Relaxed structures from a DFT study of interstitial O near the interface of amorphous HfO2 on amorphous SiO2

They can include metastable forms and reference structures, such as a clean host or a free molecule. Learned potentials proposed many of the starting structures, and made any amorphous part.

A periodic cell (Hf40O151Si35, charge +1, net moment 1 μB), relaxed in r2SCAN:
226
Lattice="11 0 0 0 11 0 0 0 24.3671" pbc="T T T"
O 7.078 3.74 0.051
Hf 8.064 7.412 0.088
Si 8.016 2.412 0.166
Hf 3.307 10.837 0.267
O 0.744 8.789 0.459
O 1.247 3.419 0.729
O 7.048 1.307 0.936
Hf 4.327 7.691 0.933
O 9.329 2.851 1.07
Hf 10.571 4.71 1.169
O 6.248 8.053 1.205
O 1.603 0.338 1.302
Hf 10.809 10.387 1.313
O 9.057 8.764 1.383
O 8.718 5.9 1.497
Hf 7.281 10.133 1.476
O 3.98 0.937 1.93
O 3.413 9.351 1.915
O 9.049 0.187 1.992
Hf 2.24 2.154 2.144
O 0.638 5.926 2.358
O 4.158 3.425 2.546
O 3.435 6.766 2.516
Hf 5.668 2.006 2.703
O 5.862 10.844 2.941
O 0.205 1.558 2.992
O 7.39 3.06 2.985
O 0.225 9.149 2.97
Hf 9.25 1.933 3.105
O 9.815 4.178 3.246
Hf 7.883 5.03 3.205
Hf 1.662 7.695 3.294
O 7.555 9.159 3.281
Hf 9.346 8.307 3.401
Hf 3.756 10.513 3.54
O 1.606 3.543 3.609
O 5.964 5.539 3.65
Hf 3.993 5.127 3.69
O 2.534 1.022 3.967
Hf 0.348 5.073 4.343
O 8.363 6.695 4.329
O 8.198 0.632 4.371
O 10.931 7.178 4.459
O 2.775 8.828 4.524
O 5.341 1.759 4.629
O 2.186 6.024 4.668
Hf 6.719 10.12 4.849
Hf 1.085 1.941 5.028
O 9.996 2.361 5.199
O 4.734 10.234 5.249
O 9.243 9.125 5.31
O 3.877 3.95 5.362
O 7.638 4.465 5.439
O 6.177 8.208 5.461
O 4.486 6.359 5.597
O 0.277 0.15 5.695
Hf 6.555 6.254 5.73
O 1.279 3.9 5.883
O 10.192 5.342 6.045
Hf 9.197 0.371 6.105
Hf 4.166 8.444 6.163
Hf 9.843 7.371 6.254
Hf 4.464 2.246 6.355
O 2.439 1.67 6.627
Hf 9.067 3.657 6.572
Hf 2.85 5.265 6.636
O 7.301 10.697 6.707
O 8.064 6.827 7.072
O 0.499 8.099 7.134
O 8.4 1.871 7.188
Hf 0.837 10.135 7.288
O 2.784 9.758 7.39
O 3.257 7.077 7.539
O 4.889 0.615 7.555
O 5.938 2.934 7.596
O 0.093 3.184 7.819
O 9.8 10.32 7.781
O 5.119 8.82 7.915
O 3.447 3.736 7.956
O 1.295 5.588 7.98
O 5.864 5.799 8.055
Hf 6.771 1.024 8.245
Hf 1.88 2.289 8.521
O 8.846 4.293 8.485
O 0.832 0.574 8.703
Hf 1.693 7.481 8.804
Hf 7.817 6.085 8.973
Hf 4.059 10.373 8.98
Hf 10.855 4.707 9.193
O 9.842 6.569 9.184
Hf 5.132 4.041 9.267
Hf 4.909 7.396 9.321
O 3.336 1.307 9.514
O 0.451 9.001 9.599
O 6.116 10.504 9.607
O 8.444 1.167 9.66
O 3.199 8.527 9.691
O 6.946 7.655 9.775
Hf 10.07 10.846 9.762
O 3.838 5.803 9.951
O 5.976 2.249 10.059
O 1.384 3.561 10.225
O 6.893 4.673 10.194
O 1.081 6.28 10.447
Hf 7.988 2.954 10.591
O 9.072 9.292 10.674
O 9.865 3.745 10.844
Hf 10.421 7.702 10.881
O 3.978 3.659 11.034
Hf 7.057 9.381 11.006
O 10.817 0.921 11.182
O 5.13 8.345 11.265
O 3.907 10.607 11.261
Hf 4.184 1.689 11.425
Hf 2.603 5.103 11.469
O 8.932 6.63 11.762
Hf 0.275 2.657 11.875
Si 4.176 9.305 12.187
O 7.364 10.919 12.164
O 2.349 1.875 12.34
O 7.867 2.469 12.447
O 0.378 7.744 12.57
O 5.444 1.589 12.906
O 7.263 8.188 12.927
O 1.039 4.367 12.965
O 3.462 5.944 13.024
O 2.909 8.702 12.976
Si 7.011 1.214 13.052
Si 8.366 6.987 13.216
O 5.226 9.729 13.382
Si 1.778 1.374 13.819
O 0.294 1.984 13.767
O 1.741 10.79 13.877
O 7.653 5.762 13.98
Si 0.052 7.501 14.128
Si 6.18 8.654 14.114
O 9.438 7.665 14.229
O 9.642 4.159 14.268
Si 2.224 9.339 14.322
Si 0.247 4.502 14.444
Si 4.323 6.047 14.387
O 5.378 7.299 14.392
O 7.432 0.929 14.579
O 5.021 4.59 14.575
O 0.446 6.075 14.737
O 2.783 1.954 14.912
O 0.941 8.578 14.923
Si 8.339 4.749 15.059
O 7.078 9.363 15.246
O 3.332 9.398 15.488
O 7.195 3.747 15.64
Si 7.683 10.829 15.71
O 0.681 3.777 15.819
O 3.53 6.316 15.792
Si 5.587 3.84 15.908
O 9.244 10.852 16.148
O 4.967 2.369 16.18
O 8.896 5.575 16.332
Si 3.433 1.912 16.39
O 0.373 1.286 16.84
O 6.865 0.218 17.042
Si 3.407 9.886 17.024
O 3.237 0.473 17.064
Si 0.921 2.825 17.104
O 5.046 4.69 17.195
Si 4.303 6.142 17.221
O 2.526 2.87 17.329
Si 10.065 0.482 17.403
O 5.56 7.141 17.412
O 4.86 9.607 17.601
Si 8.915 5.527 17.94
O 2.392 9.039 17.944
Si 6.221 10.232 18.125
O 9.233 1.556 18.299
O 3.248 6.502 18.394
O 7.155 8.939 18.433
O 0.186 3.307 18.463
O 8.661 4.037 18.484
O 10.333 6.085 18.468
O 10.346 10.275 18.451
O 7.767 6.408 18.591
Si 6.57 7.437 18.637
Si 9.703 2.934 19.013
Si 2.599 7.859 19.042
O 5.987 0.063 19.476
O 1.171 7.503 19.635
Si 10.685 6.943 19.78
O 9.636 8.181 19.906
Si 9.766 9.779 19.878
O 5.874 7.247 20.085
O 3.553 8.419 20.246
O 8.439 10.551 20.374
Si 7.068 0.377 20.62
O 9.675 2.904 20.643
O 7.299 1.961 20.689
O 10.939 9.97 21.037
O 0.111 0.435 21.125
O 10.574 6.054 21.134
Si 4.686 7.634 21.103
Si 8.349 2.81 21.572
O 3.943 6.337 21.721
O 7.738 4.265 21.905
O 6.38 10.975 22.018
O 5.362 8.547 22.284
Si 10.727 6.632 22.64
O 1.078 7.589 22.556
Si 0.492 0.549 22.722
O 5.192 4.269 22.698
O 0.976 2.095 22.778
O 2.596 4.258 22.888
Si 3.91 5.236 22.911
O 8.537 2.064 23.022
Si 6.121 9.772 23.023
O 1.766 10.444 22.986
Si 6.709 4.646 23.102
O 9.457 7.492 23.092
O 6.861 6.183 23.486
Si 1.593 8.789 23.478
Si 2.003 2.976 23.662
O 10.439 0.124 23.833
O 10.839 5.442 23.753
O 7.5 9.378 23.792
O 3.172 8.719 23.874
O 3.102 1.927 24.24
O 4.01 6.02 24.314
O 5.266 10.338 24.306

A periodic cell (Hf40O151Si35, charge +2), relaxed in r2SCAN:
226
Lattice="11 0 0 0 11 0 0 0 24.3671" pbc="T T T"
O 7.054 3.74 0.048
Hf 8.033 7.42 0.04
Si 7.986 2.404 0.147
Hf 3.268 10.827 0.276
O 0.699 8.761 0.434
O 1.216 3.416 0.752
O 7.018 1.3 0.926
Hf 4.285 7.668 0.962
O 9.305 2.846 1.05
Hf 10.538 4.71 1.141
O 6.207 8.059 1.218
O 1.552 0.321 1.317
Hf 10.768 10.352 1.277
O 8.691 5.873 1.413
O 9.01 8.746 1.387
Hf 7.244 10.128 1.468
O 3.922 0.923 1.95
O 3.361 9.326 1.94
O 9.028 0.182 1.982
Hf 2.177 2.139 2.167
O 0.59 5.906 2.399
O 4.098 3.401 2.562
O 3.36 6.742 2.551
Hf 5.627 1.995 2.677
O 7.349 3.046 2.945
O 5.815 10.849 2.935
O 0.188 1.578 3.014
O 0.198 9.13 2.962
Hf 9.234 1.934 3.08
Hf 7.813 5.018 3.076
O 9.749 4.186 3.221
Hf 1.619 7.696 3.333
O 7.542 9.218 3.305
Hf 9.305 8.314 3.406
Hf 3.708 10.499 3.546
O 5.897 5.539 3.568
O 1.581 3.531 3.721
Hf 3.936 5.096 3.695
O 2.502 1.008 3.989
O 8.265 6.689 4.214
Hf 0.29 5.047 4.328
O 8.194 0.657 4.381
O 10.89 7.174 4.479
O 5.375 1.76 4.63
O 2.746 8.808 4.566
O 2.128 5.96 4.759
Hf 6.673 10.2 4.84
Hf 1.08 1.931 5.061
O 9.979 2.406 5.18
O 9.232 9.103 5.333
O 4.68 10.277 5.274
O 3.848 3.947 5.396
O 7.522 4.464 5.365
O 6.15 8.275 5.432
Hf 6.566 6.317 5.592
O 4.492 6.379 5.586
O 0.259 0.151 5.706
O 10.116 5.346 5.99
Hf 9.187 0.377 6.116
O 1.139 3.812 6.205
Hf 4.173 8.469 6.18
Hf 4.503 2.246 6.348
Hf 9.868 7.4 6.286
Hf 8.947 3.691 6.46
O 2.482 1.649 6.64
Hf 2.884 5.302 6.663
O 7.287 10.74 6.707
O 8.042 6.811 7.015
O 0.52 8.155 7.137
O 8.454 1.89 7.218
Hf 0.834 10.192 7.329
O 0.338 3.368 7.377
O 2.768 9.745 7.482
O 4.9 0.639 7.6
O 5.976 2.945 7.61
O 3.312 7.085 7.576
O 9.792 10.318 7.797
O 1.292 5.678 7.945
O 5.144 8.829 7.931
O 3.48 3.755 7.991
O 5.858 5.794 8.128
Hf 6.795 1.045 8.268
O 8.989 4.334 8.386
Hf 2.022 2.269 8.566
O 0.735 0.73 8.672
Hf 1.733 7.567 8.801
Hf 7.829 6.082 8.929
Hf 4.13 10.354 9.025
Hf 10.891 4.819 9.144
O 9.86 6.63 9.156
Hf 5.159 4.059 9.299
Hf 4.954 7.39 9.342
O 3.358 1.273 9.559
O 0.489 9.074 9.603
O 6.176 10.502 9.611
O 8.453 1.188 9.683
O 3.244 8.529 9.74
O 7 7.651 9.773
Hf 10.063 10.876 9.784
O 3.883 5.811 9.994
O 5.979 2.259 10.105
O 1.347 3.553 10.107
O 6.977 4.652 10.169
O 1.089 6.3 10.413
Hf 8.013 2.943 10.656
O 9.104 9.31 10.701
O 9.883 3.765 10.793
Hf 10.451 7.733 10.893
O 3.95 3.656 11.048
Hf 7.093 9.379 11.035
O 10.819 0.923 11.217
O 5.18 8.348 11.282
O 3.991 10.62 11.289
Hf 4.228 1.7 11.488
Hf 2.629 5.143 11.503
Hf 0.294 2.679 11.839
O 8.981 6.64 11.751
Si 4.23 9.309 12.216
O 7.373 10.942 12.165
O 2.357 1.867 12.337
O 7.898 2.477 12.507
O 0.425 7.728 12.568
O 1.073 4.382 12.923
O 7.308 8.185 12.937
O 5.477 1.614 12.966
O 3.492 5.983 13.03
O 2.938 8.735 12.976
Si 7.043 1.212 13.1
Si 8.405 6.972 13.211
O 5.282 9.722 13.409
O 0.305 2.053 13.749
Si 1.754 1.356 13.808
O 1.616 10.773 13.801
O 7.673 5.745 13.947
Si 0.095 7.47 14.13
Si 6.235 8.644 14.141
O 9.661 4.164 14.246
O 9.481 7.632 14.226
Si 2.203 9.372 14.3
Si 0.27 4.47 14.429
Si 4.352 6.059 14.404
O 5.421 7.295 14.414
O 7.475 0.899 14.61
O 5.024 4.587 14.559
O 0.495 6.041 14.721
O 2.782 1.837 14.925
O 0.976 8.546 14.928
Si 8.351 4.74 15.041
O 7.147 9.337 15.267
O 3.309 9.526 15.451
O 7.203 3.733 15.605
Si 7.75 10.8 15.739
O 0.694 3.755 15.811
O 3.551 6.325 15.799
Si 5.596 3.822 15.886
O 4.978 2.347 16.138
O 9.317 10.833 16.143
O 8.887 5.576 16.315
Si 3.451 1.887 16.4
O 0.423 1.272 16.854
Si 3.435 9.902 17.015
O 6.956 0.184 17.083
Si 0.949 2.821 17.108
O 3.279 0.488 17.162
O 5.053 4.662 17.177
Si 4.302 6.11 17.237
O 2.557 2.89 17.3
Si 10.115 0.465 17.414
O 5.548 7.109 17.469
O 4.918 9.592 17.491
Si 8.921 5.514 17.926
O 2.445 9.005 17.91
Si 6.243 10.194 18.122
O 9.274 1.539 18.299
O 8.689 4.014 18.446
O 10.336 6.087 18.444
O 3.225 6.447 18.396
O 0.216 3.301 18.468
O 7.15 8.896 18.476
O 10.371 10.256 18.466
O 7.77 6.366 18.607
Si 6.573 7.393 18.682
Si 9.726 2.924 19.007
Si 2.607 7.831 19.021
O 5.963 0.024 19.468
O 1.167 7.519 19.612
Si 10.687 6.942 19.759
O 9.63 8.17 19.911
Si 9.759 9.768 19.883
O 5.888 7.192 20.138
O 3.57 8.389 20.219
O 8.427 10.544 20.363
Si 7.049 0.363 20.603
O 9.661 2.905 20.637
O 7.283 1.948 20.66
O 0.107 0.43 21.118
O 10.581 6.042 21.111
Si 4.678 7.613 21.114
O 10.92 9.963 21.056
Si 8.325 2.801 21.549
O 3.912 6.341 21.757
O 7.707 4.253 21.894
O 6.363 10.979 22.011
O 5.328 8.554 22.29
O 1.071 7.584 22.533
Si 10.725 6.621 22.614
Si 0.471 0.543 22.714
O 5.162 4.257 22.704
O 0.947 2.091 22.796
O 2.569 4.252 22.913
Si 3.884 5.227 22.931
O 8.502 2.056 23.006
Si 6.081 9.785 23.017
O 1.748 10.438 22.998
Si 6.681 4.638 23.089
O 9.446 7.472 23.074
O 6.827 6.179 23.47
Si 1.574 8.776 23.469
Si 1.974 2.968 23.679
O 10.849 5.44 23.739
O 10.408 0.111 23.815
O 7.461 9.383 23.79
O 3.145 8.704 23.898
O 3.064 1.915 24.264
O 3.991 5.996 24.347
O 5.23 10.355 24.304

A periodic cell (Hf40O151Si35), relaxed in r2SCAN:
226
Lattice="11 0 0 0 11 0 0 0 24.3671" pbc="T T T"
O 7.009 3.685 0.077
Si 7.976 2.378 0.192
Hf 8.013 7.324 0.192
Hf 3.341 10.765 0.26
O 1.185 3.246 0.532
O 1.037 8.513 0.795
O 7.032 1.252 0.944
Hf 4.344 7.596 0.907
O 9.301 2.794 1.076
Hf 10.578 4.605 1.155
O 1.581 0.227 1.266
O 6.248 8.019 1.258
Hf 10.808 10.221 1.321
O 8.697 5.766 1.476
O 9.047 8.632 1.455
Hf 7.268 10.086 1.5
O 9.077 0.117 1.921
O 3.958 0.901 1.891
O 3.514 9.306 1.859
Hf 2.187 2.089 2.076
O 0.63 5.875 2.278
O 4.186 3.383 2.509
O 3.433 6.711 2.457
Hf 5.649 1.962 2.708
O 5.828 10.805 2.925
O 0.205 1.521 2.966
O 7.387 2.996 2.984
O 0.161 9.183 3.043
Hf 9.261 1.872 3.09
Hf 1.599 7.651 3.126
O 9.823 4.117 3.235
Hf 7.891 4.95 3.232
O 7.536 9.159 3.32
O 1.597 3.53 3.396
Hf 9.317 8.29 3.47
Hf 3.706 10.46 3.514
O 5.965 5.489 3.629
Hf 3.976 5.075 3.658
O 2.539 1.02 3.936
O 8.202 0.575 4.336
Hf 0.394 5.012 4.322
O 8.33 6.664 4.329
O 10.914 7.117 4.402
O 2.738 8.764 4.413
O 5.371 1.694 4.643
O 2.189 6.003 4.578
Hf 6.652 10.121 4.858
Hf 1.11 1.997 4.994
O 9.984 2.32 5.183
O 4.663 10.191 5.229
O 3.878 3.893 5.319
O 7.642 4.427 5.444
O 6.134 8.184 5.431
O 9.267 9.092 5.359
O 4.473 6.297 5.571
O 0.285 0.173 5.691
Hf 6.533 6.232 5.69
O 1.267 3.889 5.816
O 10.18 5.304 6.028
Hf 9.2 0.348 6.077
Hf 4.101 8.37 6.112
Hf 9.844 7.298 6.246
Hf 4.446 2.213 6.341
O 2.425 1.652 6.618
Hf 9.087 3.62 6.575
Hf 2.751 5.17 6.575
O 7.291 10.664 6.692
O 8.045 6.801 7.057
O 0.472 8.049 7.139
O 8.368 1.839 7.154
Hf 0.823 10.093 7.242
O 2.773 9.725 7.333
O 3.149 7.032 7.446
O 4.888 0.57 7.527
O 5.915 2.901 7.588
O 9.799 10.331 7.771
O 3.422 3.704 7.933
O 5.077 8.749 7.872
O 0.001 3.056 8.002
O 1.254 5.515 8.027
O 5.831 5.779 8.059
Hf 6.765 0.993 8.229
Hf 1.829 2.258 8.498
O 8.795 4.249 8.491
O 0.89 0.474 8.703
Hf 1.675 7.418 8.8
Hf 7.79 6.045 8.942
Hf 4.022 10.345 8.93
Hf 5.111 4.021 9.228
Hf 10.823 4.638 9.23
O 9.793 6.512 9.236
Hf 4.905 7.378 9.319
O 3.333 1.282 9.49
O 8.434 1.133 9.647
O 0.428 8.951 9.587
O 6.093 10.451 9.582
O 3.189 8.497 9.657
Hf 10.088 10.815 9.739
O 6.938 7.61 9.8
O 3.794 5.798 9.912
O 5.969 2.213 10.04
O 6.868 4.644 10.188
O 1.39 3.546 10.269
O 1.069 6.278 10.501
Hf 7.979 2.931 10.565
O 9.058 9.275 10.651
O 9.844 3.719 10.895
Hf 10.411 7.685 10.89
O 3.994 3.646 11.002
Hf 7.05 9.363 10.987
O 10.826 0.916 11.154
O 5.125 8.329 11.284
O 3.891 10.585 11.252
Hf 4.196 1.671 11.374
Hf 2.599 5.073 11.44
Hf 0.277 2.631 11.892
O 8.987 6.641 11.906
Si 4.182 9.307 12.194
O 7.343 10.9 12.159
O 2.375 1.891 12.327
O 7.846 2.452 12.43
O 0.356 7.946 12.571
O 5.425 1.57 12.896
Si 6.992 1.202 13.036
O 1.052 4.366 12.965
O 3.496 5.916 12.993
O 7.272 8.219 12.978
O 2.934 8.698 13.02
Si 8.408 7.068 13.328
O 5.219 9.749 13.398
Si 1.862 1.444 13.834
O 0.337 1.934 13.78
O 1.997 10.874 14.011
Si 0.069 7.644 14.121
Si 6.171 8.683 14.142
O 7.724 5.877 14.174
O 9.669 4.18 14.254
O 9.464 7.819 14.312
Si 0.265 4.593 14.414
Si 4.334 6.052 14.359
O 5.37 7.32 14.407
Si 2.324 9.364 14.382
O 7.425 0.937 14.572
O 5.085 4.625 14.59
O 0.448 6.176 14.637
O 2.815 2.189 14.885
O 0.985 8.675 14.951
Si 8.427 4.772 15.138
O 7.048 9.4 15.299
O 3.419 9.315 15.572
O 7.245 3.817 15.739
O 3.485 6.301 15.739
Si 7.66 10.874 15.741
O 0.728 3.921 15.81
Si 5.626 3.924 15.954
O 9.212 10.937 16.236
O 4.967 2.469 16.266
Si 3.415 2.022 16.373
O 9.16 5.455 16.406
O 0.319 1.468 16.83
O 3.12 0.535 16.905
O 6.836 0.298 17.058
Si 0.914 2.979 17.104
Si 3.379 9.963 17.052
O 5.096 4.841 17.205
Si 4.232 6.227 17.184
Si 10.028 0.677 17.433
O 2.517 2.948 17.36
O 5.356 7.371 17.418
O 4.779 9.852 17.774
Si 8.968 5.726 17.978
O 2.368 9.111 17.983
O 7.658 6.572 18.218
Si 6.197 10.388 18.207
O 9.181 1.812 18.259
O 3.133 6.519 18.34
O 0.184 3.489 18.467
O 10.241 6.546 18.521
O 7.058 9.055 18.541
Si 6.473 7.543 18.579
O 10.414 10.571 18.559
O 8.735 4.346 18.777
Si 2.624 7.906 19.048
Si 9.718 3.115 19.075
O 6.036 0.268 19.529
O 1.254 7.598 19.785
Si 10.709 7.226 19.901
O 5.917 7.14 20.049
Si 9.958 10.203 20.072
O 3.669 8.415 20.192
O 9.905 8.601 20.225
O 8.517 10.818 20.446
Si 7.093 0.535 20.699
O 9.707 2.896 20.698
O 7.242 2.129 20.789
O 10.498 6.168 21.114
Si 4.747 7.586 21.08
O 0.052 10.876 21.085
Si 8.378 2.895 21.64
O 3.957 6.313 21.695
O 7.828 4.362 22.023
O 6.439 10.988 22.057
O 5.446 8.529 22.218
Si 0.589 0.368 22.501
O 1.134 1.891 22.482
O 5.208 4.231 22.632
Si 10.639 6.562 22.683
O 0.98 7.532 22.695
O 2.614 4.141 22.769
Si 3.897 5.167 22.857
O 8.53 2.078 23.048
Si 6.171 9.743 23.015
O 1.731 10.27 23.05
Si 6.681 4.637 23.153
O 9.362 7.379 23.162
Si 2.018 2.828 23.506
O 6.724 6.165 23.589
O 10.464 0.366 23.718
O 10.776 5.305 23.7
Si 1.611 8.631 23.653
O 10.244 9.886 23.727
O 3.23 8.613 23.827
O 7.503 9.318 23.832
O 3.112 1.806 24.127
O 3.938 5.92 24.274
O 5.28 10.299 24.268

A periodic cell (Hf40O151Si35, charge -1, net moment 1 μB), relaxed in r2SCAN:
226
Lattice="11 0 0 0 11 0 0 0 24.3671" pbc="T T T"
O 7.07 3.74 0.02
Hf 3.286 10.846 0.132
Si 7.967 2.388 0.176
Hf 8.111 7.377 0.168
O 1.229 3.39 0.614
O 6.963 1.301 0.91
Hf 4.386 7.713 0.893
O 0.982 8.468 0.952
O 9.269 2.783 1.107
Hf 10.564 4.518 1.194
O 6.314 8.044 1.229
O 1.688 0.244 1.309
O 9.082 8.78 1.407
Hf 10.825 10.443 1.449
Hf 7.25 10.104 1.471
O 8.68 5.914 1.593
O 3.502 9.339 1.841
O 8.98 0.196 1.928
O 4.016 0.928 1.869
Hf 2.281 2.141 2.034
O 0.62 5.868 2.264
O 3.445 6.747 2.412
O 4.151 3.423 2.541
Hf 5.637 1.982 2.692
O 0.116 1.362 2.877
O 5.841 10.818 2.928
O 7.352 3.053 2.974
Hf 1.549 7.702 3.016
Hf 9.202 1.893 3.108
O 0.121 9.251 3.115
O 9.791 4.118 3.242
Hf 7.884 5.004 3.256
O 7.521 9.147 3.292
O 1.46 3.457 3.386
Hf 9.307 8.292 3.401
Hf 3.702 10.48 3.458
Hf 3.995 5.158 3.651
O 5.972 5.552 3.657
O 2.545 1.055 3.905
O 8.151 0.594 4.347
Hf 0.397 5.022 4.303
O 8.327 6.691 4.401
O 10.895 7.119 4.35
O 2.719 8.765 4.374
O 5.364 1.705 4.635
O 2.194 5.977 4.556
Hf 6.641 10.105 4.836
Hf 1.102 1.986 4.955
O 9.974 2.31 5.161
O 4.649 10.187 5.194
O 3.879 3.907 5.306
O 9.236 9.11 5.316
O 6.112 8.182 5.432
O 7.628 4.435 5.473
O 4.453 6.308 5.563
O 0.267 0.166 5.664
Hf 6.52 6.241 5.726
O 1.258 3.877 5.808
O 10.175 5.305 6.012
Hf 9.182 0.336 6.054
Hf 4.061 8.378 6.063
Hf 9.802 7.306 6.177
Hf 4.434 2.22 6.311
Hf 2.735 5.162 6.548
O 2.41 1.647 6.59
Hf 9.092 3.616 6.562
O 7.275 10.652 6.686
O 8.36 1.834 7.139
O 8.046 6.817 7.079
O 0.432 8.038 7.119
Hf 0.801 10.078 7.199
O 2.75 9.718 7.309
O 3.122 7.03 7.428
O 4.868 0.567 7.511
O 5.901 2.891 7.579
O 5.049 8.745 7.85
O 9.784 10.316 7.752
O 3.405 3.697 7.923
O 10.989 3.043 7.998
O 1.235 5.506 8.023
O 5.821 5.773 8.036
Hf 6.752 0.977 8.201
Hf 1.818 2.243 8.465
O 8.79 4.241 8.479
O 0.88 0.452 8.671
Hf 1.647 7.411 8.773
Hf 7.784 6.032 8.942
Hf 4.003 10.335 8.9
Hf 5.096 4.006 9.211
Hf 10.817 4.625 9.227
O 9.771 6.48 9.29
Hf 4.885 7.373 9.289
O 3.313 1.272 9.476
O 8.419 1.109 9.631
O 3.167 8.486 9.639
O 0.403 8.934 9.59
O 6.077 10.437 9.566
Hf 10.083 10.784 9.717
O 6.918 7.595 9.792
O 3.793 5.784 9.905
O 5.951 2.197 10.031
O 6.856 4.624 10.172
O 1.383 3.537 10.262
Hf 7.969 2.907 10.543
O 1.069 6.272 10.496
O 9.044 9.253 10.649
O 9.832 3.692 10.887
Hf 10.404 7.666 10.905
O 3.983 3.633 10.991
Hf 7.034 9.351 10.969
O 10.82 0.896 11.128
O 3.875 10.574 11.236
O 5.111 8.316 11.268
Hf 4.192 1.656 11.351
Hf 2.591 5.063 11.425
Hf 0.274 2.609 11.871
O 8.99 6.625 11.948
O 7.329 10.883 12.148
Si 4.169 9.295 12.174
O 2.368 1.873 12.312
O 7.834 2.434 12.411
O 0.363 7.917 12.583
O 5.414 1.555 12.884
Si 6.982 1.187 13.023
O 1.02 4.349 12.958
O 3.477 5.887 12.999
O 7.268 8.212 12.981
O 2.927 8.681 13.005
Si 8.408 7.075 13.361
O 5.206 9.742 13.378
Si 1.854 1.423 13.816
O 0.327 1.907 13.759
O 1.982 10.852 13.996
Si 0.072 7.623 14.132
Si 6.154 8.677 14.129
O 7.728 5.908 14.245
O 9.642 4.178 14.28
O 9.472 7.836 14.329
Si 0.245 4.568 14.412
Si 4.323 6.04 14.359
O 5.348 7.315 14.38
Si 2.324 9.345 14.371
O 7.425 0.925 14.559
O 5.092 4.624 14.598
O 0.433 6.15 14.653
O 2.812 2.163 14.866
O 0.997 8.649 14.958
Si 8.431 4.787 15.194
O 7.022 9.394 15.29
O 3.423 9.302 15.555
O 3.488 6.296 15.745
Si 7.643 10.864 15.735
O 7.242 3.831 15.779
O 0.714 3.864 15.79
Si 5.62 3.919 15.967
O 4.963 2.459 16.248
O 9.19 10.901 16.239
Si 3.414 2.006 16.355
O 9.186 5.443 16.464
O 0.313 1.403 16.839
O 3.14 0.518 16.887
O 6.802 0.301 17.038
Si 3.377 9.944 17.038
Si 0.898 2.924 17.09
O 5.064 4.813 17.221
Si 4.242 6.223 17.19
O 2.503 2.916 17.341
O 5.415 7.322 17.39
Si 10.017 0.613 17.452
O 4.778 9.803 17.752
Si 9.002 5.68 18.05
O 2.347 9.112 17.963
Si 6.184 10.376 18.191
O 9.174 1.758 18.259
O 3.152 6.55 18.341
O 7.718 6.571 18.281
O 0.167 3.451 18.439
O 7.073 9.054 18.488
Si 6.508 7.537 18.569
O 10.371 10.498 18.574
O 10.29 6.424 18.655
O 8.717 4.278 18.791
Si 9.719 3.056 19.079
Si 2.623 7.931 19.053
O 6.007 0.246 19.515
O 1.277 7.61 19.823
O 5.925 7.172 20.035
Si 10.752 7.178 20.01
Si 9.917 10.126 20.098
O 3.694 8.466 20.154
O 9.866 8.514 20.241
O 8.437 10.687 20.43
Si 7.068 0.49 20.693
O 9.764 2.828 20.689
O 7.306 2.069 20.775
Si 4.748 7.626 21.055
O 10.945 10.83 21.129
O 10.654 6.135 21.244
Si 8.447 2.817 21.644
O 3.945 6.368 21.664
O 7.894 4.3 21.942
O 6.366 0.006 22.056
O 5.439 8.53 22.217
O 1.113 2.142 22.526
O 5.297 4.334 22.561
O 0.819 8.928 22.6
Si 0.579 10.546 22.594
O 2.103 0.094 22.849
O 2.704 4.263 22.848
Si 3.99 5.256 22.857
Si 10.698 6.223 22.86
Si 6.165 9.741 23.007
O 8.556 2.014 23.065
Si 6.79 4.678 23.072
O 6.944 6.214 23.45
O 1.208 6.585 23.423
O 9.655 7.333 23.353
Si 2.057 2.97 23.564
O 10.313 4.857 23.644
Si 1.517 8.129 23.808
O 3.087 8.607 23.846
O 7.546 9.348 23.763
O 10.633 10.823 23.869
O 3.146 2.018 24.307
O 4.166 6.022 24.255
O 5.258 10.205 24.286
